Relaxed structures from a DFT study of P at the coincidence interface of Cu(111) with β-Si3N4(0001)

They can include metastable forms and reference structures, such as a clean host or a free molecule. Learned potentials proposed many of the starting structures, and made any amorphous part.

A periodic cell (Cu59N32PSi24), relaxed in r2SCAN with the first 23 atoms held:
116
Lattice="7.5849 0 0 -3.7924 6.5687 0 0 0 25.8632" pbc="T T T"
N 2.398 0.211 22.353
N 6.218 1.977 22.353
Si 0.215 2.674 22.405
N 0.006 4.386 22.438
N 2.779 4.402 22.353
Si -1.581 5.061 22.405
Si 1.384 5.423 22.405
Si 2.376 1.151 23.797
Si 5.415 1.488 23.797
N 1.024 2.183 23.835
N 3.799 2.197 23.798
Si 3.604 3.951 23.797
N -2.411 4.607 23.835
N 1.406 6.37 23.835
Cu 0.073 2.855 25.473
Cu -1.353 5.094 25.473
Cu 1.299 5.21 25.473
Cu 3.699 0.677 25.832
Cu 5.165 2.87 25.832
Cu 2.532 3.043 25.832
Cu 1.276 0.68 25.851
Cu 6.373 0.77 25.851
Cu 3.747 5.14 25.851
Cu 0.012 4.392 1.67
Cu -2.502 4.389 1.949
Cu 0.014 0.01 2.009
Cu 5.059 0.002 1.951
Cu -1.208 2.217 1.967
Cu 1.272 2.213 1.952
Cu 3.804 2.203 1.983
Cu 2.504 4.42 1.968
Cu -1.258 6.532 1.968
Cu 0.018 1.483 4.034
Cu 2.534 1.47 4.015
Cu 5.077 1.48 4.016
Cu -1.234 3.682 3.977
Cu 1.256 3.677 3.978
Cu 3.799 3.681 4.013
Cu 0.014 5.838 3.981
Cu -2.513 5.855 4.042
Cu 2.534 5.863 4.031
Cu 3.804 0.747 6.063
Cu 1.271 0.77 6.111
Cu 6.336 0.757 6.087
Cu 0.009 2.949 6.075
Cu 2.53 2.949 6.061
Cu 5.074 2.957 6.058
Cu -1.25 5.138 6.073
Cu 1.273 5.134 6.067
Cu 3.799 5.141 6.095
Cu 5.081 0.041 8.125
Cu -1.265 2.201 8.143
Cu 3.819 2.21 8.1
Cu -2.515 4.412 8.141
Cu 0 4.426 8.104
Cu 0.017 0.036 8.181
Cu 2.539 0.04 8.157
Cu 1.276 2.237 8.169
Cu 2.555 4.415 8.155
P 1.267 3.724 10.065
Cu 2.564 1.48 10.216
Cu 5.059 1.473 10.213
Cu -1.208 3.679 10.183
Cu 3.862 3.653 10.22
Cu 0.044 5.842 10.188
Cu -2.482 5.857 10.248
Cu 0.021 1.505 10.274
Cu 2.543 5.836 10.257
Cu 2.35 3.039 12.162
Cu 5.147 2.972 12.246
Cu 6.259 0.621 12.258
Cu 3.792 0.677 12.252
Cu 1.204 0.839 12.282
Cu 3.967 5.122 12.268
N 0.013 4.384 13.478
Si 0.278 2.65 13.617
N 2.71 4.386 13.635
Si -1.616 5.014 13.62
Si 1.371 5.495 13.609
N 2.46 0.152 13.667
N 6.236 2.049 13.659
N 3.797 2.196 14.995
Si 2.422 1.147 15.081
Si 5.393 1.53 15.079
N 1.03 2.175 15.122
Si 3.573 3.911 15.065
N -2.422 4.602 15.117
N 1.409 6.378 15.119
N 0.004 4.386 16.517
N 2.789 4.393 16.546
N 2.397 0.224 16.555
N 6.205 1.97 16.554
Si 0.202 2.67 16.557
Si -1.582 5.072 16.556
Si 1.391 5.414 16.555
Si 2.41 1.167 18.005
Si 5.382 1.509 18.004
N 1.008 2.182 18.014
N 3.797 2.195 17.991
Si 3.598 3.911 17.999
N -2.408 4.619 18.012
N 1.413 6.356 18.012
N 2.389 0.223 19.459
N 6.209 1.963 19.459
Si 0.204 2.672 19.471
N 0.004 4.386 19.47
N 2.793 4.401 19.456
Si -1.581 5.07 19.47
Si 1.39 5.415 19.47
Si 2.408 1.17 20.909
Si 5.382 1.506 20.909
N 1.009 2.186 20.924
N 3.798 2.196 20.931
Si 3.603 3.913 20.908
N -2.403 4.617 20.925
N 1.409 6.355 20.924

A periodic cell (Cu59N32PSi24), relaxed in r2SCAN with the first 23 atoms held:
116
Lattice="7.5849 0 0 -3.7924 6.5687 0 0 0 25.8632" pbc="T T T"
N 2.398 0.211 22.353
N 6.218 1.977 22.353
Si 0.215 2.674 22.405
N 0.006 4.386 22.438
N 2.779 4.402 22.353
Si -1.581 5.061 22.405
Si 1.384 5.423 22.405
Si 2.376 1.151 23.797
Si 5.415 1.488 23.797
N 1.024 2.183 23.835
N 3.799 2.197 23.798
Si 3.604 3.951 23.797
N -2.411 4.607 23.835
N 1.406 6.37 23.835
Cu 0.073 2.855 25.473
Cu -1.353 5.094 25.473
Cu 1.299 5.21 25.473
Cu 3.699 0.677 25.832
Cu 5.165 2.87 25.832
Cu 2.532 3.043 25.832
Cu 1.276 0.68 25.851
Cu 6.373 0.77 25.851
Cu 3.747 5.14 25.851
Cu 0.008 4.393 1.671
Cu 5.053 0.004 1.949
Cu 1.266 2.218 1.949
Cu -2.51 4.39 1.946
Cu 0.006 0.013 2.003
Cu -1.215 2.222 1.967
Cu 3.798 2.205 1.982
Cu 2.496 4.42 1.969
Cu -1.263 6.537 1.967
Cu 0.005 1.489 4.024
Cu 2.526 1.475 4.012
Cu 5.068 1.483 4.012
Cu -1.245 3.687 3.976
Cu 1.248 3.681 3.987
Cu 3.79 3.681 4.015
Cu 0.005 5.842 3.979
Cu -2.524 5.855 4.025
Cu 2.522 5.866 4.027
Cu 1.256 0.764 6.074
Cu 3.798 0.756 6.062
Cu 6.321 0.764 6.087
Cu 2.522 2.948 6.067
Cu -0.01 2.953 6.072
Cu 5.062 2.955 6.061
Cu -1.265 5.141 6.064
Cu 1.258 5.145 6.075
Cu 3.79 5.149 6.075
Cu 2.515 0.053 8.123
Cu 5.062 0.056 8.142
Cu 1.243 2.227 8.124
Cu 3.796 2.226 8.136
Cu -2.547 4.426 8.115
Cu -0.019 4.422 8.108
Cu 2.529 4.418 8.119
Cu -0.002 0.049 8.16
Cu 6.299 2.218 8.168
Cu -1.272 3.73 10.14
Cu 1.228 3.719 10.139
Cu -0.01 5.88 10.126
Cu 2.498 1.536 10.178
Cu 3.787 3.696 10.196
Cu -2.495 5.886 10.211
Cu 2.528 5.857 10.189
Cu -0.039 1.542 10.252
Cu 5.028 1.5 10.311
Cu 3.684 0.715 12.232
Cu 1.188 0.908 12.217
Cu 2.401 3.035 12.201
Cu 5.11 3.127 12.237
Cu 3.859 5.203 12.24
P 5.989 0.616 12.283
N -0.021 4.394 13.488
N 2.389 0.153 13.648
N 6.237 1.906 13.57
Si 0.318 2.658 13.557
Si -1.67 5.014 13.596
N 2.685 4.376 13.681
Si 1.355 5.452 13.695
N 3.78 2.18 14.986
Si 2.388 1.137 15.066
Si 5.367 1.515 15.091
N 1.001 2.179 15.104
Si 3.564 3.899 15.08
N -2.423 4.568 15.118
N 1.385 6.373 15.151
N 2.374 0.218 16.544
N 6.196 1.973 16.538
Si 0.198 2.671 16.55
N -0.002 4.385 16.524
N 2.783 4.387 16.559
Si -1.591 5.064 16.553
Si 1.386 5.405 16.584
Si 2.4 1.161 17.999
Si 5.376 1.512 18.004
N 0.999 2.177 18.005
N 3.79 2.19 17.981
Si 3.596 3.906 18.009
N -2.409 4.611 18.013
N 1.413 6.359 18.023
N 2.385 0.222 19.454
N 6.206 1.966 19.454
Si 0.203 2.671 19.469
N 0.005 4.386 19.467
N 2.791 4.398 19.461
Si -1.582 5.068 19.471
Si 1.39 5.415 19.48
Si 2.406 1.167 20.91
Si 5.382 1.508 20.912
N 1.007 2.184 20.92
N 3.797 2.195 20.924
Si 3.603 3.912 20.913
N -2.403 4.615 20.923
N 1.41 6.357 20.925

A periodic cell (Cu60N32PSi24), relaxed in r2SCAN with the first 23 atoms held:
117
Lattice="7.5849 0 0 -3.7924 6.5687 0 0 0 25.8632" pbc="T T T"
N 2.398 0.211 22.353
N 6.218 1.977 22.353
Si 0.215 2.674 22.405
N 0.006 4.386 22.438
N 2.779 4.402 22.353
Si -1.581 5.061 22.405
Si 1.384 5.423 22.405
Si 2.376 1.151 23.797
Si 5.415 1.488 23.797
N 1.024 2.183 23.835
N 3.799 2.197 23.798
Si 3.604 3.951 23.797
N -2.411 4.607 23.835
N 1.406 6.37 23.835
Cu 0.073 2.855 25.473
Cu -1.353 5.094 25.473
Cu 1.299 5.21 25.473
Cu 3.699 0.677 25.832
Cu 5.165 2.87 25.832
Cu 2.532 3.043 25.832
Cu 1.276 0.68 25.851
Cu 6.373 0.77 25.851
Cu 3.747 5.14 25.851
Cu 0.042 4.353 1.66
Cu -1.177 2.186 1.946
Cu 1.304 2.175 1.94
Cu -2.475 4.351 1.924
Cu -1.231 6.487 1.938
Cu 1.293 6.525 1.921
Cu 3.834 2.16 1.96
Cu 2.533 4.379 1.955
Cu -3.758 6.548 1.986
Cu -1.183 3.612 3.948
Cu 0.071 5.761 3.941
Cu 0.07 1.411 3.998
Cu 2.595 1.391 3.975
Cu 5.132 1.4 3.972
Cu 1.315 3.604 3.953
Cu 3.857 3.599 3.966
Cu -2.459 5.779 3.978
Cu 2.587 5.786 3.991
Cu 1.355 0.645 6.019
Cu 3.887 0.638 6.026
Cu 6.408 0.641 6.026
Cu 0.086 2.848 6.019
Cu 2.613 2.836 5.998
Cu 5.147 2.839 6.002
Cu -1.171 5.037 6.015
Cu 1.352 5.033 6.022
Cu 3.898 5.02 6.005
Cu 1.366 2.078 8.039
Cu 2.678 4.277 8.03
Cu -3.67 6.421 8.039
Cu -1.166 2.067 8.062
Cu 3.897 2.085 8.061
Cu -2.383 4.253 8.071
Cu 0.105 4.301 8.051
Cu -1.158 6.48 8.105
Cu 1.392 6.464 8.102
Cu 0.069 1.155 10.025
Cu 1.474 3.646 9.972
Cu 2.644 1.392 10.149
Cu -1.054 3.49 10.141
Cu 3.989 3.536 10.123
Cu -2.354 5.635 10.14
Cu 0.114 5.756 10.142
Cu 5.119 1.341 10.168
Cu 2.63 5.704 10.185
P 0.538 2.574 11.614
Cu 1.352 0.535 12.104
Cu 3.887 0.614 12.241
Cu 5.216 2.902 12.204
Cu 2.701 2.98 12.168
Cu 4.001 5.017 12.224
Cu 6.324 0.58 12.252
N 2.461 0.272 13.682
N 6.173 2.035 13.728
N 2.682 4.417 13.653
N -0.066 4.518 13.67
Si -1.677 5.15 13.665
Si 1.351 5.535 13.662
Si 0.095 2.813 13.766
Si 2.387 1.228 15.102
Si 5.337 1.564 15.142
N 0.987 2.248 15.129
N 3.761 2.261 15.068
Si 3.536 3.973 15.093
N -2.476 4.689 15.139
N 1.39 6.419 15.167
N 2.362 0.277 16.561
N 6.179 2.013 16.595
Si 0.172 2.715 16.599
N -0.035 4.428 16.567
N 2.75 4.429 16.577
Si -1.616 5.125 16.575
Si 1.358 5.451 16.591
Si 2.395 1.198 18.021
Si 5.36 1.542 18.038
N 0.994 2.212 18.032
N 3.778 2.227 18.019
Si 3.573 3.941 18.016
N -2.436 4.656 18.025
N 1.386 6.39 18.044
N 2.378 0.241 19.464
N 6.2 1.985 19.481
Si 0.193 2.693 19.491
N -0.011 4.404 19.486
N 2.774 4.42 19.474
Si -1.595 5.088 19.478
Si 1.372 5.434 19.488
Si 2.404 1.178 20.917
Si 5.373 1.516 20.923
N 1.008 2.194 20.929
N 3.791 2.205 20.938
Si 3.597 3.921 20.912
N -2.411 4.626 20.928
N 1.399 6.368 20.938

A periodic cell (Cu59N32PSi24), relaxed in r2SCAN with the first 23 atoms held:
116
Lattice="7.5849 0 0 -3.7924 6.5687 0 0 0 25.8632" pbc="T T T"
N 2.398 0.211 22.353
N 6.218 1.977 22.353
Si 0.215 2.674 22.405
N 0.006 4.386 22.438
N 2.779 4.402 22.353
Si -1.581 5.061 22.405
Si 1.384 5.423 22.405
Si 2.376 1.151 23.797
Si 5.415 1.488 23.797
N 1.024 2.183 23.835
N 3.799 2.197 23.798
Si 3.604 3.951 23.797
N -2.411 4.607 23.835
N 1.406 6.37 23.835
Cu 0.073 2.855 25.473
Cu -1.353 5.094 25.473
Cu 1.299 5.21 25.473
Cu 3.699 0.677 25.832
Cu 5.165 2.87 25.832
Cu 2.532 3.043 25.832
Cu 1.276 0.68 25.851
Cu 6.373 0.77 25.851
Cu 3.747 5.14 25.851
Cu 0.014 4.388 1.671
Cu -2.502 4.385 1.95
Cu 0.013 0.008 2.007
Cu -1.206 2.219 1.966
Cu 1.278 2.209 1.955
Cu 3.804 2.199 1.986
Cu 2.506 4.418 1.968
Cu -1.255 6.53 1.97
Cu 1.267 6.568 1.952
Cu 0.021 1.477 4.035
Cu 2.54 1.458 4.025
Cu 5.082 1.471 4.016
Cu -1.231 3.676 3.979
Cu 1.263 3.671 3.981
Cu 3.801 3.672 4.015
Cu -2.51 5.846 4.034
Cu 0.02 5.83 3.987
Cu 2.537 5.855 4.033
Cu 1.27 0.742 6.111
Cu 3.812 0.734 6.075
Cu 6.342 0.746 6.097
Cu 0.013 2.943 6.073
Cu 2.531 2.932 6.056
Cu 5.077 2.943 6.053
Cu -1.244 5.125 6.076
Cu 1.277 5.125 6.082
Cu 3.809 5.136 6.087
Cu 5.089 0.025 8.137
Cu -1.251 2.228 8.137
Cu 3.809 2.21 8.111
Cu -2.507 4.399 8.12
Cu 0.009 4.4 8.137
Cu 2.56 4.382 8.11
Cu 0.007 0.013 8.213
Cu 2.548 0.022 8.166
Cu 1.276 2.207 8.15
Cu 2.548 1.509 10.215
Cu 5.042 1.509 10.201
Cu -1.234 3.707 10.173
Cu 1.291 3.705 10.178
Cu 3.82 3.659 10.204
Cu -2.445 5.866 10.248
Cu 0.078 5.871 10.193
Cu 0.01 1.546 10.26
P 2.584 5.833 10.271
Cu 6.213 0.57 12.2
Cu 5.152 2.959 12.233
Cu 3.965 5.098 12.238
Cu 3.77 0.686 12.275
Cu 1.205 0.891 12.255
Cu 2.466 2.968 12.274
N -0.018 4.382 13.478
N 6.252 1.995 13.626
Si 0.275 2.657 13.607
N 2.695 4.415 13.646
Si -1.652 5.019 13.604
Si 1.331 5.492 13.627
N 2.418 0.162 13.663
N 3.792 2.204 14.975
Si 2.412 1.152 15.078
Si 5.391 1.527 15.066
N 1.026 2.19 15.118
Si 3.565 3.924 15.067
N -2.427 4.599 15.116
N 1.383 6.381 15.128
N 6.2 1.971 16.543
N -0.003 4.389 16.52
N 2.783 4.399 16.548
N 2.388 0.228 16.551
Si 0.197 2.675 16.555
Si -1.588 5.075 16.552
Si 1.383 5.418 16.561
Si 2.405 1.17 18.002
Si 5.378 1.513 17.999
N 1.002 2.184 18.011
N 3.792 2.199 17.983
Si 3.594 3.915 17.999
N -2.411 4.622 18.011
N 1.409 6.36 18.015
N 2.386 0.226 19.457
N 6.206 1.966 19.455
Si 0.201 2.674 19.47
N 0.002 4.388 19.469
N 2.791 4.402 19.457
Si -1.583 5.072 19.469
Si 1.388 5.418 19.472
Si 2.406 1.17 20.909
Si 5.381 1.508 20.909
N 1.007 2.186 20.923
N 3.796 2.197 20.929
Si 3.602 3.914 20.908
N -2.403 4.618 20.924
N 1.409 6.357 20.925

A periodic cell (Cu59N32PSi24), relaxed in r2SCAN with the first 23 atoms held:
116
Lattice="7.5849 0 0 -3.7924 6.5687 0 0 0 25.8632" pbc="T T T"
N 2.398 0.211 22.353
N 6.218 1.977 22.353
Si 0.215 2.674 22.405
N 0.006 4.386 22.438
N 2.779 4.402 22.353
Si -1.581 5.061 22.405
Si 1.384 5.423 22.405
Si 2.376 1.151 23.797
Si 5.415 1.488 23.797
N 1.024 2.183 23.835
N 3.799 2.197 23.798
Si 3.604 3.951 23.797
N -2.411 4.607 23.835
N 1.406 6.37 23.835
Cu 0.073 2.855 25.473
Cu -1.353 5.094 25.473
Cu 1.299 5.21 25.473
Cu 3.699 0.677 25.832
Cu 5.165 2.87 25.832
Cu 2.532 3.043 25.832
Cu 1.276 0.68 25.851
Cu 6.373 0.77 25.851
Cu 3.747 5.14 25.851
Cu 0.01 4.388 1.674
Cu 5.056 0.001 1.95
Cu 1.268 2.21 1.95
Cu 0.009 0.009 2.008
Cu -1.211 2.215 1.968
Cu 3.8 2.197 1.981
Cu -2.503 4.382 1.952
Cu 2.502 4.416 1.968
Cu -1.26 6.531 1.967
Cu 0.012 1.48 4.035
Cu 2.531 1.465 4.015
Cu 5.071 1.474 4.017
Cu -1.238 3.667 3.99
Cu 1.252 3.667 3.98
Cu 3.794 3.665 4.015
Cu -2.515 5.842 4.03
Cu 0.008 5.83 3.977
Cu 2.527 5.854 4.026
Cu 1.266 0.746 6.087
Cu 3.797 0.74 6.063
Cu 6.327 0.748 6.078
Cu 0.008 2.938 6.095
Cu 2.521 2.936 6.075
Cu 5.062 2.941 6.08
Cu -1.253 5.121 6.069
Cu 1.262 5.123 6.062
Cu 3.796 5.128 6.07
Cu -0.004 0.017 8.146
Cu 2.53 0.018 8.128
Cu 5.078 0.023 8.115
Cu 3.787 2.208 8.127
Cu -2.528 4.419 8.133
Cu 0.01 4.402 8.136
Cu 2.54 4.425 8.126
Cu -1.266 2.197 8.16
Cu 1.268 2.188 8.156
Cu 5.015 1.491 10.224
Cu -1.251 3.703 10.156
Cu 1.271 3.677 10.155
Cu 3.832 3.692 10.207
Cu 0.038 5.839 10.153
Cu -2.482 5.905 10.242
Cu 2.529 5.86 10.232
Cu -0.032 1.512 10.253
P 2.571 1.543 10.287
Cu 6.254 0.628 12.246
Cu 2.484 2.996 12.231
Cu 5.202 3.019 12.249
Cu 3.965 5.138 12.239
Cu 3.811 0.604 12.253
Cu 1.19 0.896 12.261
N 0.009 4.38 13.491
Si 0.273 2.647 13.615
N 2.716 4.404 13.633
Si -1.623 5.008 13.62
Si 1.359 5.496 13.607
N 2.438 0.154 13.651
N 6.23 2.048 13.663
N 3.787 2.198 14.985
Si 2.414 1.145 15.075
Si 5.386 1.531 15.078
N 1.025 2.175 15.122
Si 3.571 3.917 15.067
N -2.426 4.604 15.119
N 1.403 6.378 15.118
N 0 4.386 16.519
N 2.786 4.395 16.546
N 2.396 0.224 16.551
N 6.198 1.972 16.553
Si 0.197 2.67 16.556
Si -1.584 5.072 16.556
Si 1.387 5.416 16.554
Si 2.407 1.167 18.002
Si 5.378 1.51 18.004
N 1.004 2.18 18.012
N 3.793 2.196 17.988
Si 3.595 3.912 17.999
N -2.41 4.62 18.013
N 1.41 6.357 18.012
N 2.388 0.224 19.458
N 6.207 1.964 19.459
Si 0.202 2.671 19.471
N 0.002 4.386 19.47
N 2.791 4.401 19.457
Si -1.582 5.07 19.47
Si 1.388 5.416 19.47
Si 2.407 1.169 20.909
Si 5.381 1.506 20.91
N 1.008 2.185 20.924
N 3.797 2.196 20.93
Si 3.602 3.913 20.908
N -2.404 4.617 20.925
N 1.408 6.356 20.925

A periodic cell (Cu59N32PSi24), relaxed in r2SCAN with the first 23 atoms held:
116
Lattice="7.5849 0 0 -3.7924 6.5687 0 0 0 25.8632" pbc="T T T"
N 2.398 0.211 22.353
N 6.218 1.977 22.353
Si 0.215 2.674 22.405
N 0.006 4.386 22.438
N 2.779 4.402 22.353
Si -1.581 5.061 22.405
Si 1.384 5.423 22.405
Si 2.376 1.151 23.797
Si 5.415 1.488 23.797
N 1.024 2.183 23.835
N 3.799 2.197 23.798
Si 3.604 3.951 23.797
N -2.411 4.607 23.835
N 1.406 6.37 23.835
Cu 0.073 2.855 25.473
Cu -1.353 5.094 25.473
Cu 1.299 5.21 25.473
Cu 3.699 0.677 25.832
Cu 5.165 2.87 25.832
Cu 2.532 3.043 25.832
Cu 1.276 0.68 25.851
Cu 6.373 0.77 25.851
Cu 3.747 5.14 25.851
Cu 0.028 4.393 1.672
Cu -2.488 4.39 1.948
Cu 0.025 0.012 2.012
Cu 5.071 0.002 1.953
Cu -1.192 2.221 1.962
Cu 1.288 2.214 1.953
Cu 3.82 2.203 1.981
Cu 2.518 4.418 1.973
Cu -1.243 6.535 1.971
Cu 0.048 1.487 4.033
Cu 2.567 1.471 4.017
Cu 5.111 1.482 4.013
Cu -1.2 3.682 3.973
Cu 1.289 3.677 3.987
Cu 3.833 3.676 4.013
Cu 0.044 5.838 3.99
Cu -2.479 5.852 4.038
Cu 2.562 5.86 4.037
Cu 1.319 0.76 6.088
Cu 3.855 0.753 6.06
Cu 6.382 0.758 6.083
Cu 0.06 2.954 6.084
Cu 2.577 2.952 6.066
Cu 5.125 2.959 6.061
Cu -1.196 5.12 6.082
Cu 1.317 5.128 6.082
Cu 3.851 5.135 6.085
Cu 2.602 0.019 8.105
Cu 5.135 0.034 8.122
Cu -1.193 2.223 8.141
Cu 3.87 2.241 8.104
Cu 0.069 0.03 8.151
Cu 1.334 2.23 8.157
Cu -2.46 4.424 8.155
Cu 0.092 4.395 8.189
Cu 2.598 4.416 8.164
Cu 2.652 1.463 10.104
Cu 0.053 1.519 10.213
Cu 5.12 1.5 10.181
Cu -1.184 3.701 10.21
Cu 3.885 3.722 10.21
Cu -2.394 5.938 10.23
Cu 0.105 5.855 10.166
Cu 2.598 5.901 10.226
Cu 1.375 3.683 10.325
Cu 3.842 0.635 12.23
Cu 6.319 0.699 12.239
Cu 1.333 1.165 12.237
P 2.664 3.168 12.227
Cu 4.074 5.295 12.211
Cu 5.066 2.995 12.265
N 0.006 4.389 13.49
N 2.448 0.168 13.644
N 2.687 4.385 13.587
Si -1.625 5.025 13.601
Si 1.318 5.546 13.564
N 6.192 2.085 13.675
Si 0.221 2.667 13.651
N 3.774 2.199 15.018
Si 2.4 1.143 15.071
Si 5.372 1.532 15.087
N 1.012 2.182 15.124
Si 3.568 3.909 15.077
N -2.446 4.621 15.106
N 1.422 6.373 15.105
N 2.384 0.227 16.55
N -0.015 4.39 16.511
N 2.771 4.395 16.539
Si 1.374 5.417 16.548
N 6.189 1.973 16.557
Si 0.187 2.674 16.563
Si -1.601 5.077 16.551
Si 2.4 1.168 18.002
Si 5.37 1.51 18.008
N 0.998 2.185 18.013
N 3.786 2.197 17.991
Si 3.585 3.912 17.999
N -2.422 4.623 18.008
N 1.401 6.356 18.007
N 2.382 0.225 19.456
N 6.202 1.963 19.459
Si 0.197 2.672 19.473
N -0.005 4.386 19.465
N 2.784 4.402 19.455
Si -1.59 5.071 19.468
Si 1.38 5.417 19.469
Si 2.405 1.169 20.909
Si 5.378 1.506 20.913
N 1.006 2.186 20.922
N 3.794 2.197 20.928
Si 3.599 3.914 20.908
N -2.407 4.618 20.923
N 1.405 6.356 20.923

A slab (Cu59N32PSi24), relaxed in r2SCAN with the first 23 atoms held:
116
Lattice="7.5849 0 0 -3.7924 6.5687 0 0 0 37.65" pbc="T T F"
N 2.398 0.211 15.464
N 6.218 1.977 15.464
Si 0.215 2.674 15.516
N 0.006 4.386 15.549
N 2.779 4.402 15.464
Si -1.581 5.061 15.516
Si 1.384 5.423 15.516
Si 2.376 1.151 16.909
Si 5.415 1.488 16.909
N 1.024 2.183 16.947
N 3.798 2.197 16.91
Si 3.604 3.951 16.909
N -2.411 4.607 16.947
N 1.406 6.37 16.947
Cu 0.073 2.856 18.585
Cu -1.353 5.094 18.585
Cu 1.298 5.21 18.585
Cu 3.698 0.677 18.944
Cu 5.165 2.87 18.944
Cu 2.532 3.043 18.944
Cu 1.276 0.68 18.962
Cu 6.373 0.77 18.962
Cu 3.747 5.14 18.962
N 0.006 4.386 6.496
N 2.367 0.26 6.712
N 6.192 1.925 6.712
N 2.837 4.405 6.712
Si -0.025 2.71 6.966
Si 1.473 5.197 6.966
Si -1.43 5.251 6.966
Si 2.404 1.184 8.116
Si 5.373 1.495 8.116
Si 3.619 3.911 8.116
N 3.798 2.197 8.156
N 1.031 2.269 8.218
N -2.34 4.557 8.218
N 1.327 6.332 8.218
N 2.35 0.248 9.64
N 6.21 1.916 9.64
N 0.006 4.386 9.644
N 2.835 4.425 9.64
Si 0.184 2.659 9.695
Si -1.579 5.095 9.695
Si 1.413 5.404 9.695
Si 2.412 1.17 11.1
Si 5.38 1.509 11.1
N 1.013 2.193 11.131
N 3.798 2.197 11.111
Si 3.603 3.911 11.1
N -2.397 4.611 11.131
N 1.402 6.355 11.131
N 2.387 0.226 12.563
N 6.211 1.96 12.563
Si 0.203 2.672 12.588
N 0.006 4.386 12.589
N 2.797 4.404 12.563
Si -1.577 5.072 12.588
Si 1.392 5.414 12.588
Si 2.41 1.169 14.017
Si 5.383 1.508 14.017
N 1.011 2.185 14.038
N 3.799 2.197 14.043
Si 3.603 3.913 14.017
N -2.403 4.617 14.037
N 1.41 6.357 14.038
Cu 0.003 4.381 20.653
Cu -1.219 2.21 20.941
Cu 1.263 2.204 20.923
Cu -2.515 4.378 20.929
Cu 2.492 4.413 20.936
Cu -1.269 6.523 20.94
Cu 1.257 6.562 20.926
Cu 0.003 0.003 20.985
Cu 3.794 2.192 20.956
Cu 1.246 3.657 22.948
Cu 0 1.468 23.008
Cu 2.518 1.451 22.987
Cu 5.061 1.462 22.988
Cu -1.251 3.66 22.958
Cu 3.778 3.659 22.988
Cu -2.53 5.833 23.01
Cu -0.004 5.818 22.957
Cu 2.517 5.837 23.006
Cu 3.782 0.725 25.03
Cu 0.001 2.926 25.046
Cu 5.045 2.926 25.03
Cu 1.251 5.096 25.043
Cu 1.249 0.731 25.065
Cu 6.314 0.723 25.055
Cu 2.509 2.917 25.052
Cu -1.271 5.102 25.054
Cu 3.782 5.111 25.065
Cu 1.243 2.179 27.145
Cu 3.774 2.183 27.109
Cu 6.309 2.193 27.073
Cu -0.005 4.367 27.119
Cu 2.514 4.382 27.132
Cu 5.036 4.38 27.111
Cu -1.287 6.566 27.102
Cu 1.245 6.556 27.081
Cu 3.773 6.566 27.155
Cu 5.059 1.441 29.092
Cu -1.264 3.67 29.147
Cu -0.035 5.799 29.145
Cu 2.506 1.415 29.173
Cu -0.048 1.509 29.214
Cu 1.255 3.636 29.211
Cu 3.8 3.658 29.169
Cu -2.517 5.814 29.209
Cu 2.448 5.823 29.207
Cu 3.883 0.671 31.133
P 6.345 0.68 31.112
Cu 2.665 2.815 31.146
Cu 5.127 2.834 31.131
Cu 1.211 0.773 31.177
Cu 3.706 5.095 31.175
